Relaxed point defects in Bi3Te2S (P-3m1)

Each is one defect in a periodic cell, named by the atoms that it adds and removes. Nearby atoms may have rearranged, and its site needn't be the most stable one. Unless it was free, the lattice is the bulk crystal's, which may come from another functional.

One Te vacancy (Bi42S14Te27, charge -1, atomic moments summing to 0.7 μB), relaxed in r2SCAN+rVV10:
83
Lattice="8.6349 7.478 0 10.7936 -3.739 0 -4.3175 0 -24.0447" pbc="T T T"
S 2.103 -1.229 -22.769
S 0.033 2.538 -22.781
S 4.303 2.516 -22.761
S 8.621 2.508 -22.773
S 12.984 2.493 -22.769
S 6.475 6.269 -22.776
S 6.467 -1.225 -22.744
Bi -0.028 0.006 -21.565
Bi 4.337 0.011 -21.54
Bi 8.705 0.082 -21.533
Bi 6.416 3.724 -21.456
Bi 15.09 3.74 -21.547
Bi 2.16 3.79 -21.515
Bi 10.713 3.795 -21.517
Te 4.314 -2.488 -19.452
Te 6.466 1.232 -19.475
Te 8.625 5.006 -19.459
Te 8.662 -2.463 -19.445
Te 2.155 1.253 -19.425
Te 10.775 1.282 -19.437
Te 4.321 5.008 -19.438
Bi 2.156 -1.23 -17.39
Bi 4.351 2.47 -17.392
Bi 8.553 2.505 -17.411
Bi 0.038 2.558 -17.373
Bi 6.557 -1.682 -17.29
Bi 6.296 6.521 -17.288
Bi 13.042 2.63 -17.23
Te 4.386 -0.108 -15.646
Te 8.588 -0.061 -15.647
Te -0.015 0.03 -15.621
Te 10.756 3.713 -15.626
Te 2.2 3.775 -15.612
Te 6.44 3.845 -15.643
Bi 2.177 1.245 -12.98
Bi 8.577 -2.528 -12.91
Bi 6.478 1.26 -12.932
Bi 10.793 1.254 -12.917
Bi 13.011 4.948 -12.937
Bi 8.617 4.994 -12.875
Bi 4.32 5.069 -12.89
Bi 2.21 -1.261 -11.258
Bi 10.781 -1.296 -11.264
Bi 4.302 2.501 -11.257
Bi 6.46 -1.242 -11.185
Bi 8.63 2.464 -11.192
Bi 12.923 2.475 -11.159
Bi 6.473 6.227 -11.135
Te 0.015 0.01 -8.45
Te 4.328 0.012 -8.451
Te 8.647 0.014 -8.45
Te 15.113 3.756 -8.45
Te 12.957 0.009 -8.448
Te 6.477 3.75 -8.449
Te 10.793 3.759 -8.447
Bi 8.644 -2.508 -6.669
Bi 2.17 1.232 -6.659
Bi 6.483 1.23 -6.662
Bi 10.801 1.236 -6.665
Bi 15.116 1.233 -6.659
Bi 8.636 4.971 -6.66
Bi 12.957 4.975 -6.657
Te 6.481 -1.263 -4.603
Te 10.796 -1.261 -4.601
Te 4.317 2.481 -4.6
Te 8.629 2.475 -4.599
Te 12.953 2.482 -4.602
Te 6.47 6.223 -4.595
Te 10.794 6.22 -4.597
Bi 0.017 -0.018 -2.485
Bi 4.334 -0.028 -2.496
Bi 8.658 -0.029 -2.49
Bi 12.968 -0.02 -2.49
Bi 6.493 3.716 -2.494
Bi 10.803 3.714 -2.498
Bi 15.128 3.717 -2.498
S 8.636 -2.517 -1.259
S 2.168 1.235 -1.27
S 6.486 1.216 -1.278
S 10.794 1.223 -1.266
S 15.119 1.233 -1.277
S 8.635 4.965 -1.277
S 12.943 4.959 -1.28

One Te vacancy (Bi42S14Te27, charge -2), loosely relaxed in HSE06:
83
Lattice="8.6349 7.478 0 10.7936 -3.739 0 -4.3175 0 -24.0447" pbc="T T T"
S 6.355 -1.305 -22.58
S 2.164 -1.137 -22.6
S 13.106 2.443 -22.562
S 8.498 2.786 -22.616
S 6.526 6.364 -22.563
S 4.351 2.578 -22.538
S 0.238 2.685 -22.541
Bi 0.053 0.049 -21.365
Bi 15.079 3.807 -21.359
Bi 4.324 -0.013 -21.343
Bi 8.745 0.017 -21.286
Bi 6.475 3.829 -21.338
Bi 2.223 3.87 -21.304
Bi 10.574 3.872 -21.316
Te 8.731 -2.329 -19.414
Te 6.531 1.332 -19.351
Te 10.687 1.325 -19.391
Te 4.293 -2.471 -19.308
Te 8.682 5.098 -19.339
Te 2.205 1.266 -19.22
Te 4.673 5.352 -18.801
Bi 6.535 -1.43 -17.346
Bi 2.135 -1.169 -17.23
Bi 0.024 2.436 -17.245
Bi 4.439 2.545 -17.209
Bi 8.557 2.536 -17.186
Bi 12.937 2.527 -17.128
Bi 15.764 3.154 -16.195
Te 4.438 -0.101 -15.565
Te 8.622 -0.057 -15.563
Te -0.096 -0.036 -15.619
Te 2.201 3.712 -15.498
Te 10.729 3.784 -15.452
Te 6.488 3.728 -15.434
Bi 2.171 1.166 -13.087
Bi 8.544 -2.584 -12.974
Bi 6.479 1.232 -12.983
Bi 10.787 1.227 -12.963
Bi 13.011 4.903 -12.955
Bi 4.315 5.012 -12.875
Bi 8.618 4.963 -12.887
Bi 10.786 -1.361 -11.388
Bi 2.22 -1.287 -11.303
Bi 4.278 2.414 -11.306
Bi 6.465 -1.274 -11.232
Bi 8.625 2.419 -11.236
Bi 12.907 2.433 -11.192
Bi 6.473 6.203 -11.165
Te 0.027 -0.03 -8.558
Te 8.654 -0.034 -8.566
Te 12.963 -0.034 -8.563
Te 6.478 3.709 -8.564
Te 10.8 3.72 -8.559
Te 15.113 3.724 -8.571
Te 4.342 -0.026 -8.55
Bi 8.653 -2.552 -6.824
Bi 2.178 1.194 -6.797
Bi 6.497 1.185 -6.805
Bi 10.81 1.189 -6.816
Bi 15.128 1.198 -6.809
Bi 8.639 4.926 -6.816
Bi 12.966 4.932 -6.802
Te 6.5 -1.295 -4.768
Te 10.801 -1.302 -4.777
Te 12.959 2.443 -4.769
Te 4.344 2.454 -4.774
Te 6.479 6.175 -4.761
Te 10.803 6.176 -4.761
Te 8.647 2.445 -4.745
Bi 0.037 -0.06 -2.671
Bi 4.352 -0.06 -2.703
Bi 8.671 -0.071 -2.678
Bi 12.984 -0.054 -2.693
Bi 6.521 3.679 -2.681
Bi 10.833 3.681 -2.683
Bi 15.14 3.674 -2.701
S 8.649 -2.571 -1.494
S 2.182 1.199 -1.491
S 6.509 1.181 -1.505
S 10.828 1.181 -1.485
S 15.11 1.203 -1.498
S 8.666 4.928 -1.491
S 12.978 4.957 -1.512

One Te vacancy (Bi42S14Te27), relaxed in HSE06:
83
Lattice="8.6349 7.478 0 10.7936 -3.739 0 -4.3175 0 -24.0447" pbc="T T T"
S 2.09 -1.198 -22.6
S 6.534 -1.167 -22.648
S 4.265 2.537 -22.599
S 8.616 2.49 -22.596
S -0.015 2.577 -22.598
S 12.972 2.554 -22.566
S 6.478 6.319 -22.61
Bi 8.535 0.02 -21.482
Bi -0.039 0.038 -21.433
Bi 4.261 0.111 -21.373
Bi 15.14 3.737 -21.41
Bi 2.133 3.802 -21.406
Bi 10.74 3.837 -21.381
Bi 6.456 3.694 -21.341
Te 6.455 1.271 -19.367
Te 4.339 5.024 -19.358
Te 4.309 -2.425 -19.342
Te 8.683 -2.419 -19.317
Te 2.176 1.282 -19.339
Te 8.577 5.025 -19.323
Te 10.853 1.35 -19.224
Bi 12.883 2.49 -17.437
Bi 2.152 -1.233 -17.289
Bi 4.334 2.454 -17.271
Bi 6.255 6.512 -17.279
Bi 6.579 -1.622 -17.237
Bi 0.014 2.52 -17.175
Bi 8.523 2.559 -17.232
Te 4.386 -0.109 -15.591
Te 8.582 -0.055 -15.557
Te 10.772 3.718 -15.58
Te 2.198 3.79 -15.552
Te 6.405 3.868 -15.57
Te -0.055 -0.004 -15.549
Bi 2.178 1.25 -12.961
Bi 8.603 -2.512 -12.882
Bi 6.476 1.26 -12.914
Bi 10.796 1.254 -12.902
Bi 4.32 5.049 -12.857
Bi 8.625 4.994 -12.874
Bi 12.994 4.962 -12.902
Bi 2.193 -1.253 -11.242
Bi 10.801 -1.286 -11.242
Bi 6.466 -1.241 -11.181
Bi 4.303 2.487 -11.232
Bi 8.631 2.466 -11.198
Bi 12.921 2.476 -11.157
Bi 6.482 6.222 -11.138
Te 0.021 -0.004 -8.494
Te 4.332 -0.002 -8.495
Te 8.655 -0.005 -8.5
Te 12.969 -0.005 -8.495
Te 6.487 3.734 -8.497
Te 10.801 3.743 -8.495
Te 15.121 3.74 -8.499
Bi 8.653 -2.523 -6.756
Bi 6.496 1.211 -6.754
Bi 15.13 1.217 -6.755
Bi 2.179 1.218 -6.745
Bi 10.812 1.22 -6.749
Bi 8.649 4.956 -6.748
Bi 12.966 4.958 -6.748
Te 6.485 -1.278 -4.714
Te 10.799 -1.274 -4.711
Te 4.328 2.464 -4.711
Te 8.641 2.46 -4.711
Te 12.964 2.467 -4.711
Te 6.482 6.207 -4.706
Te 10.8 6.203 -4.711
Bi 0.031 -0.042 -2.637
Bi 4.353 -0.042 -2.644
Bi 8.669 -0.043 -2.64
Bi 12.989 -0.045 -2.645
Bi 6.512 3.699 -2.642
Bi 10.828 3.698 -2.645
Bi 15.146 3.697 -2.641
S 2.18 1.213 -1.451
S 10.81 1.21 -1.45
S 8.655 -2.528 -1.434
S 6.489 1.206 -1.446
S 15.131 1.211 -1.45
S 8.649 4.948 -1.441
S 12.967 4.944 -1.445

One Te vacancy (Bi42S14Te27, charge -1, atomic moments summing to 0.7 μB), relaxed in HSE06:
83
Lattice="8.6349 7.478 0 10.7936 -3.739 0 -4.3175 0 -24.0447" pbc="T T T"
S 2.077 -1.211 -22.597
S 6.437 -1.215 -22.57
S 4.301 2.521 -22.572
S 8.617 2.519 -22.589
S 12.998 2.503 -22.584
S 0.026 2.576 -22.598
S 6.464 6.303 -22.592
Bi -0.039 0.03 -21.444
Bi 4.338 0.015 -21.395
Bi 8.713 0.123 -21.39
Bi 2.16 3.822 -21.373
Bi 10.681 3.829 -21.365
Bi 15.076 3.769 -21.411
Bi 6.388 3.741 -21.3
Te 4.304 -2.471 -19.324
Te 8.676 -2.439 -19.316
Te 6.454 1.237 -19.348
Te 2.157 1.263 -19.291
Te 10.777 1.311 -19.309
Te 4.32 5.019 -19.315
Te 8.611 5.028 -19.33
Bi 2.165 -1.197 -17.302
Bi 4.344 2.499 -17.302
Bi 8.55 2.536 -17.311
Bi 0.042 2.563 -17.284
Bi 6.569 -1.616 -17.246
Bi 13.02 2.628 -17.156
Bi 6.288 6.543 -17.236
Te 4.385 -0.08 -15.598
Te 8.586 -0.052 -15.597
Te -0.036 0.041 -15.571
Te 10.762 3.725 -15.571
Te 6.447 3.862 -15.592
Te 2.19 3.79 -15.55
Bi 2.183 1.244 -12.965
Bi 8.6 -2.512 -12.884
Bi 10.787 1.246 -12.905
Bi 6.475 1.263 -12.923
Bi 4.317 5.039 -12.862
Bi 8.62 4.993 -12.867
Bi 12.983 4.954 -12.913
Bi 10.802 -1.294 -11.254
Bi 2.192 -1.255 -11.249
Bi 6.455 -1.24 -11.204
Bi 4.303 2.479 -11.244
Bi 8.626 2.462 -11.205
Bi 12.916 2.468 -11.174
Bi 6.475 6.223 -11.153
Te 0.012 -0.007 -8.502
Te 4.325 -0.003 -8.502
Te 8.645 -0.01 -8.513
Te 12.963 -0.003 -8.505
Te 6.481 3.732 -8.502
Te 10.796 3.739 -8.504
Te 15.111 3.74 -8.504
Bi 8.647 -2.526 -6.76
Bi 2.169 1.217 -6.752
Bi 6.49 1.206 -6.755
Bi 10.804 1.215 -6.759
Bi 15.12 1.215 -6.752
Bi 8.642 4.948 -6.754
Bi 12.959 4.956 -6.749
Te 6.477 -1.276 -4.714
Te 10.794 -1.276 -4.715
Te 4.323 2.462 -4.714
Te 8.639 2.46 -4.713
Te 12.952 2.464 -4.718
Te 6.473 6.205 -4.708
Te 10.79 6.202 -4.711
Bi 0.031 -0.045 -2.642
Bi 4.348 -0.046 -2.647
Bi 8.668 -0.047 -2.643
Bi 12.985 -0.048 -2.648
Bi 6.516 3.694 -2.648
Bi 10.828 3.696 -2.648
Bi 15.144 3.688 -2.649
S 8.645 -2.537 -1.45
S 6.489 1.202 -1.451
S 10.806 1.204 -1.453
S 15.127 1.205 -1.458
S 8.651 4.943 -1.45
S 12.961 4.946 -1.453
S 2.168 1.21 -1.448

One Bi vacancy (Bi41S14Te28, charge -3), relaxed in r2SCAN+rVV10:
83
Lattice="8.6349 7.478 0 10.7936 -3.739 0 -4.3175 0 -24.0447" pbc="T T T"
S 2.23 -1.228 -22.739
S 6.486 -1.228 -22.741
S 4.298 2.496 -22.732
S 8.616 2.486 -22.725
S 13.003 2.521 -22.736
S 0.003 2.563 -22.741
S 6.454 6.326 -22.74
Bi 4.282 0.006 -21.499
Bi 8.622 0.058 -21.509
Bi 2.153 3.766 -21.501
Bi 15.135 3.753 -21.493
Bi -0.169 0.073 -21.425
Bi 6.522 3.618 -21.41
Bi 10.897 3.889 -21.414
Te 8.641 5.011 -19.453
Te 8.627 -2.464 -19.406
Te 4.347 -2.444 -19.395
Te 6.502 1.226 -19.409
Te 2.172 1.271 -19.406
Te 10.808 1.27 -19.403
Te 4.322 4.999 -19.402
Bi 2.234 -1.196 -17.318
Bi 4.315 2.391 -17.318
Bi 8.62 2.41 -17.32
Bi -0.097 2.557 -17.317
Bi 13.041 2.572 -17.317
Bi 6.399 6.305 -17.321
Te 8.527 -0.047 -15.666
Te 4.375 -0.06 -15.627
Te -0.035 0.01 -15.581
Te 2.17 3.737 -15.605
Te 6.485 3.717 -15.59
Te 10.812 3.753 -15.586
Te 15.124 3.812 -15.61
Bi 2.191 1.236 -12.98
Bi 10.767 1.204 -12.976
Bi 4.313 5.025 -12.991
Bi 8.634 -2.49 -12.877
Bi 6.481 1.242 -12.909
Bi 8.63 4.985 -12.882
Bi 12.954 4.983 -12.902
Bi 6.462 -1.261 -11.169
Bi 10.837 -1.275 -11.215
Bi 2.162 -1.234 -11.201
Bi 8.657 2.448 -11.202
Bi 12.928 2.439 -11.241
Bi 4.308 2.5 -11.237
Bi 6.44 6.197 -11.188
Te -0.01 0.011 -8.463
Te 4.316 0.026 -8.471
Te 8.644 0.007 -8.472
Te 12.95 0.012 -8.465
Te 6.472 3.742 -8.462
Te 10.788 3.761 -8.463
Te 15.089 3.753 -8.473
Bi 8.62 -2.519 -6.689
Bi 2.154 1.227 -6.682
Bi 6.481 1.218 -6.685
Bi 10.792 1.228 -6.683
Bi 15.107 1.224 -6.681
Bi 8.626 4.96 -6.675
Bi 12.947 4.975 -6.68
Te 6.469 -1.262 -4.618
Te 10.781 -1.261 -4.631
Te 4.322 2.481 -4.632
Te 8.635 2.479 -4.619
Te 12.952 2.491 -4.632
Te 6.468 6.221 -4.614
Te 10.784 6.215 -4.62
Bi 0.006 -0.027 -2.517
Bi 4.314 -0.028 -2.514
Bi 8.641 -0.033 -2.511
Bi 12.953 -0.022 -2.534
Bi 6.477 3.708 -2.506
Bi 10.799 3.717 -2.511
Bi 15.114 3.716 -2.508
S 8.645 -2.52 -1.299
S 2.161 1.246 -1.313
S 6.47 1.219 -1.298
S 10.794 1.214 -1.31
S 15.109 1.222 -1.304
S 8.644 4.961 -1.296
S 12.95 4.973 -1.283

One Bi vacancy (Bi41S14Te28, charge -1), relaxed in r2SCAN+rVV10:
83
Lattice="8.6349 7.478 0 10.7936 -3.739 0 -4.3175 0 -24.0447" pbc="T T T"
S 2.145 -1.245 -22.75
S 6.487 -1.238 -22.757
S -0.007 2.504 -22.762
S 4.297 2.504 -22.767
S 8.635 2.492 -22.751
S 6.465 6.255 -22.751
S 12.941 2.551 -22.747
Bi 2.124 3.757 -21.57
Bi -0.023 -0.004 -21.514
Bi 4.288 0.03 -21.539
Bi 8.605 -0.016 -21.515
Bi 6.462 3.743 -21.537
Bi 10.764 3.743 -21.517
Bi 15.093 3.758 -21.499
Te 2.18 1.273 -19.455
Te 4.302 -2.463 -19.418
Te 8.637 -2.514 -19.409
Te 10.787 1.231 -19.427
Te 6.484 1.255 -19.441
Te 4.32 4.989 -19.448
Te 8.603 5.006 -19.44
Bi 2.107 -1.212 -17.366
Bi 6.47 -1.25 -17.371
Bi 4.324 2.514 -17.366
Bi 8.646 2.502 -17.359
Bi 12.937 2.495 -17.422
Bi -0.018 2.46 -17.349
Bi 6.459 6.141 -17.295
Te 4.288 -0.015 -15.61
Te 8.64 -0.023 -15.59
Te 2.151 3.723 -15.615
Te 10.82 3.743 -15.608
Te 15.079 3.694 -15.598
Te -0.071 -0.026 -15.522
Te 6.482 3.605 -15.482
Bi 6.34 1.032 -12.888
Bi 10.829 1.323 -12.857
Bi 8.777 4.903 -12.866
Bi 4.373 4.985 -12.905
Bi 8.333 -2.417 -12.827
Bi 4.916 -2.142 -12.849
Bi 2.04 1.246 -12.847
Bi 13.088 2.684 -11.264
Bi 6.568 6.255 -11.257
Bi 2.409 -1.289 -11.212
Bi 10.608 -1.218 -11.169
Bi 8.541 2.355 -11.19
Bi 4.284 2.466 -11.22
Te 0.033 0.019 -8.483
Te 4.354 0.021 -8.478
Te 8.604 -0.01 -8.452
Te 12.937 0.047 -8.501
Te 10.786 3.748 -8.474
Te 6.477 3.759 -8.463
Te 15.13 3.789 -8.479
Bi 8.655 -2.519 -6.678
Bi 6.475 1.247 -6.669
Bi 10.783 1.234 -6.693
Bi 2.174 1.259 -6.711
Bi 15.098 1.26 -6.71
Bi 8.639 4.984 -6.696
Bi 12.954 4.988 -6.699
Te 6.476 -1.257 -4.629
Te 10.809 -1.26 -4.604
Te 4.314 2.496 -4.609
Te 8.631 2.495 -4.615
Te 12.946 2.477 -4.627
Te 6.464 6.205 -4.606
Te 10.784 6.245 -4.63
Bi 0.018 -0.003 -2.518
Bi 4.321 -0.03 -2.522
Bi 8.639 -0.008 -2.528
Bi 12.973 -0.01 -2.52
Bi 6.494 3.717 -2.501
Bi 10.804 3.722 -2.528
Bi 15.136 3.725 -2.513
S 8.63 -2.494 -1.295
S 2.161 1.227 -1.29
S 6.475 1.205 -1.291
S 10.787 1.243 -1.301
S 15.119 1.239 -1.284
S 8.647 4.962 -1.295
S 12.948 4.969 -1.292

One Bi vacancy (Bi41S14Te28, charge -3), relaxed in HSE06:
83
Lattice="8.6349 7.478 0 10.7936 -3.739 0 -4.3175 0 -24.0447" pbc="T T T"
S 2.298 -1.226 -22.594
S 6.483 -1.206 -22.574
S 4.264 2.482 -22.553
S 8.545 2.458 -22.583
S 13.043 2.535 -22.565
S -0.015 2.625 -22.567
S 6.424 6.428 -22.589
Bi 4.273 0.024 -21.365
Bi 8.609 0.092 -21.379
Bi 15.129 3.779 -21.361
Bi -0.245 0.127 -21.277
Bi 6.523 3.566 -21.253
Bi 2.145 3.794 -21.343
Bi 10.931 3.956 -21.268
Te 8.639 5.033 -19.383
Te 4.299 -2.436 -19.265
Te 8.64 -2.442 -19.268
Te 2.172 1.29 -19.275
Te 6.505 1.267 -19.276
Te 10.802 1.291 -19.279
Te 4.321 5.027 -19.271
Bi 2.211 -1.172 -17.213
Bi 4.285 2.428 -17.232
Bi 8.625 2.453 -17.218
Bi -0.082 2.6 -17.226
Bi 13.037 2.572 -17.229
Bi 6.406 6.313 -17.217
Te 4.361 -0.033 -15.57
Te 8.538 -0.006 -15.592
Te -0.046 0.048 -15.499
Te 6.479 3.729 -15.51
Te 2.169 3.759 -15.513
Te 10.821 3.775 -15.503
Te 15.129 3.821 -15.546
Bi 4.315 5.015 -12.957
Bi 8.631 -2.485 -12.869
Bi 2.183 1.234 -12.946
Bi 6.475 1.239 -12.898
Bi 10.771 1.214 -12.945
Bi 8.632 4.979 -12.886
Bi 12.954 4.982 -12.888
Bi 2.159 -1.251 -11.21
Bi 6.463 -1.262 -11.182
Bi 10.822 -1.272 -11.211
Bi 12.938 2.445 -11.232
Bi 4.311 2.495 -11.236
Bi 8.648 2.456 -11.211
Bi 6.458 6.199 -11.206
Te -0.01 -0.01 -8.529
Te 4.317 -0.004 -8.536
Te 8.641 -0.017 -8.537
Te 12.953 -0.01 -8.531
Te 6.473 3.721 -8.528
Te 10.792 3.734 -8.53
Te 15.096 3.731 -8.534
Bi 8.624 -2.544 -6.782
Bi 2.156 1.197 -6.785
Bi 6.478 1.191 -6.784
Bi 10.792 1.198 -6.781
Bi 15.112 1.197 -6.778
Bi 8.632 4.932 -6.778
Bi 12.95 4.941 -6.775
Te 6.474 -1.28 -4.739
Te 10.791 -1.279 -4.74
Te 4.323 2.465 -4.748
Te 8.635 2.461 -4.74
Te 12.958 2.467 -4.747
Te 6.477 6.202 -4.732
Te 10.79 6.197 -4.74
Bi 0.016 -0.053 -2.666
Bi 4.329 -0.052 -2.669
Bi 8.654 -0.058 -2.665
Bi 12.964 -0.052 -2.677
Bi 6.488 3.682 -2.66
Bi 10.808 3.691 -2.668
Bi 15.127 3.689 -2.664
S 8.654 -2.542 -1.48
S 2.17 1.222 -1.489
S 6.477 1.199 -1.478
S 10.797 1.194 -1.489
S 15.121 1.206 -1.481
S 8.654 4.937 -1.474
S 12.959 4.952 -1.468

One Bi vacancy (Bi41S14Te28, charge -2, atomic moments summing to 0.7 μB), loosely relaxed in HSE06:
83
Lattice="8.6349 7.478 0 10.7936 -3.739 0 -4.3175 0 -24.0447" pbc="T T T"
S 2.29 -1.228 -22.572
S 6.484 -1.207 -22.558
S 8.548 2.463 -22.564
S -0.01 2.613 -22.552
S 6.426 6.419 -22.571
S 4.272 2.487 -22.538
S 13.037 2.536 -22.547
Bi 4.272 0.025 -21.357
Bi 8.609 0.093 -21.372
Bi 15.129 3.777 -21.352
Bi -0.234 0.117 -21.266
Bi 2.142 3.791 -21.337
Bi 10.916 3.946 -21.254
Bi 6.522 3.583 -21.244
Te 8.639 5.031 -19.363
Te 4.295 -2.431 -19.251
Te 8.644 -2.442 -19.254
Te 2.182 1.29 -19.261
Te 6.516 1.269 -19.265
Te 10.798 1.283 -19.268
Te 4.322 5.038 -19.261
Bi 2.205 -1.169 -17.215
Bi 4.29 2.435 -17.225
Bi 8.623 2.467 -17.224
Bi -0.079 2.6 -17.221
Bi 13.035 2.576 -17.229
Bi 6.406 6.319 -17.222
Te 4.362 -0.034 -15.56
Te 8.545 0.002 -15.58
Te -0.046 0.051 -15.5
Te 6.484 3.738 -15.503
Te 2.17 3.763 -15.505
Te 10.829 3.784 -15.505
Te 15.125 3.833 -15.542
Bi 2.181 1.24 -12.975
Bi 10.765 1.222 -12.989
Bi 4.317 5.03 -13.004
Bi 8.627 -2.478 -12.898
Bi 6.479 1.249 -12.921
Bi 8.628 4.986 -12.914
Bi 12.944 4.994 -12.923
Bi 10.82 -1.253 -11.253
Bi 4.312 2.514 -11.283
Bi 12.947 2.456 -11.278
Bi 6.464 -1.251 -11.228
Bi 2.157 -1.244 -11.244
Bi 8.66 2.465 -11.25
Bi 6.462 6.205 -11.244
Te -0.013 -0.019 -8.53
Te 4.317 -0.01 -8.539
Te 8.637 -0.031 -8.541
Te 12.952 -0.021 -8.532
Te 6.475 3.709 -8.527
Te 10.793 3.721 -8.529
Te 15.098 3.719 -8.537
Bi 8.628 -2.545 -6.783
Bi 2.157 1.196 -6.787
Bi 6.481 1.191 -6.783
Bi 10.795 1.196 -6.778
Bi 15.115 1.195 -6.78
Bi 8.637 4.932 -6.778
Bi 12.954 4.942 -6.782
Te 6.463 -1.29 -4.732
Te 10.784 -1.291 -4.732
Te 4.313 2.458 -4.741
Te 8.626 2.454 -4.732
Te 12.953 2.46 -4.741
Te 6.47 6.19 -4.726
Te 10.784 6.188 -4.736
Bi 0.022 -0.056 -2.654
Bi 4.337 -0.055 -2.655
Bi 8.657 -0.062 -2.656
Bi 12.968 -0.055 -2.662
Bi 10.812 3.687 -2.652
Bi 15.135 3.688 -2.653
Bi 6.49 3.678 -2.649
S 8.65 -2.549 -1.467
S 2.166 1.214 -1.474
S 6.474 1.193 -1.463
S 10.792 1.19 -1.474
S 15.115 1.2 -1.47
S 8.646 4.931 -1.464
S 12.956 4.944 -1.456
